Relaxed surfaces of SiLi2As3Rb3 (C2/m)

Miller indices refer to the conventional cell with roughly a = 6.2 Å, b = 18.7 Å, c = 7.6 Å, beta = 90.5°. A slab's termination, or an adsorbate's site, needn't be the most stable one. Unless it was free, the lattice is the bulk crystal's, which may come from another functional.

A (001) slab (12 As, 8 Li, 12 Rb and 4 Si atoms), relaxed in r2SCAN+rVV10:
36
Lattice="6.2387 0 0 -3.1194 9.3194 0 0 0 28.8796" pbc="T T F"
Rb 1.691 0 7.624
Rb 4.542 3.152 7.786
Rb 1.422 6.167 7.786
As 1.403 2.98 9.138
As -1.716 6.339 9.138
As 4.948 0 9.228
Li 3.115 1.503 10.495
Si -0.003 1.652 10.495
Li 3.112 4.59 10.503
Li -0.007 4.729 10.503
Si 3.116 7.668 10.495
Li -0.004 7.816 10.495
As 1.299 0 11.76
As 4.821 2.977 11.862
As 1.702 6.342 11.862
Rb 1.669 3.13 13.203
Rb -1.451 6.19 13.203
Rb 4.6 0 13.324
Rb 1.76 0 15.556
Rb 4.691 3.13 15.677
Rb 1.572 6.19 15.677
As 1.539 2.977 17.018
As -1.581 6.342 17.018
As 5.061 0 17.12
Li 3.245 1.503 18.384
Si 0.124 1.652 18.385
Li 3.248 4.59 18.376
Li 0.128 4.729 18.376
Si 3.244 7.668 18.385
Li 0.125 7.816 18.384
As 1.412 0 19.651
As 4.957 2.98 19.741
As 1.838 6.339 19.741
Rb 1.818 3.152 21.094
Rb -1.301 6.167 21.094
Rb 4.669 0 21.256

A (010) slab (12 As, 8 Li, 12 Rb and 4 Si atoms), relaxed in r2SCAN+rVV10:
36
Lattice="6.2387 0 0 0.1213 7.5353 0 0 0 34.6966" pbc="T T F"
Li 0 0 8.089
Rb 1.745 2.597 9.166
Rb 4.615 4.939 9.166
As 4.85 1.351 9.511
As 1.51 6.185 9.511
Si 0 0 10.881
Li 3.119 0 10.965
As 1.317 1.216 12.547
Rb 4.611 2.725 12.544
Rb 1.749 4.81 12.544
As 5.043 6.32 12.547
Li 3.119 0 14.095
Si 0 0 14.234
As 4.831 1.324 15.598
As 1.529 6.211 15.598
Rb 1.682 2.608 15.78
Rb 4.678 4.927 15.78
Li 3.119 0 17.288
Li 0 0 17.409
Rb 4.801 2.608 18.917
Rb 1.559 4.927 18.917
As 1.712 1.324 19.098
As 4.648 6.211 19.098
Si 3.119 0 20.462
Li 0 0 20.601
As 4.436 1.216 22.149
As 1.924 6.32 22.149
Rb 1.491 2.725 22.152
Rb 4.869 4.81 22.152
Li 0 0 23.732
Si 3.119 0 23.815
As 1.73 1.351 25.185
As 4.63 6.185 25.185
Rb 4.864 2.597 25.53
Rb 1.496 4.939 25.53
Li 3.119 0 26.607

A (001) slab (18 As, 12 Li, 18 Rb and 6 Si atoms), relaxed in r2SCAN+rVV10 with the first 18 atoms held:
54
Lattice="6.2387 0 0 -3.1194 9.3194 0 0 0 36.4149" pbc="T T F"
Rb 1.754 0 15.485
Rb 4.69 3.137 15.604
Rb 1.571 6.182 15.604
As 1.538 2.982 16.887
As -1.582 6.338 16.887
As 5.056 0 16.987
Li 3.241 1.508 18.207
Si 0.121 1.647 18.207
Li 3.241 4.581 18.207
Li 0.121 4.739 18.207
Si 3.241 7.672 18.207
Li 0.121 7.811 18.207
As 1.426 0 19.428
As 4.943 2.982 19.528
As 1.824 6.338 19.528
Rb 1.791 3.137 20.811
Rb -1.328 6.182 20.811
Rb 4.727 0 20.93
Rb 1.702 0 7.535
Rb 4.552 3.152 7.697
Rb 1.433 6.167 7.697
As 1.413 2.981 9.049
As -1.707 6.339 9.049
As 4.958 0 9.14
Li 3.126 1.503 10.405
Si 0.007 1.652 10.405
Li 3.122 4.588 10.412
Li 0.003 4.732 10.412
Si 3.126 7.667 10.405
Li 0.006 7.816 10.405
As 1.308 0 11.671
As 4.831 2.979 11.772
As 1.712 6.34 11.772
Rb 1.679 3.13 13.108
Rb -1.441 6.19 13.108
Rb 4.607 0 13.229
Rb 1.875 0 23.186
Rb 4.802 3.13 23.307
Rb 1.683 6.19 23.307
As 1.65 2.979 24.643
As -1.469 6.34 24.643
As 5.173 0 24.743
Li 3.356 1.503 26.01
Si 0.236 1.652 26.01
Li 3.359 4.588 26.003
Li 0.24 4.732 26.003
Si 3.355 7.667 26.01
Li 0.236 7.816 26.01
As 1.523 0 27.275
As 5.068 2.981 27.366
As 1.949 6.339 27.366
Rb 1.929 3.152 28.718
Rb -1.19 6.167 28.718
Rb 4.78 0 28.88
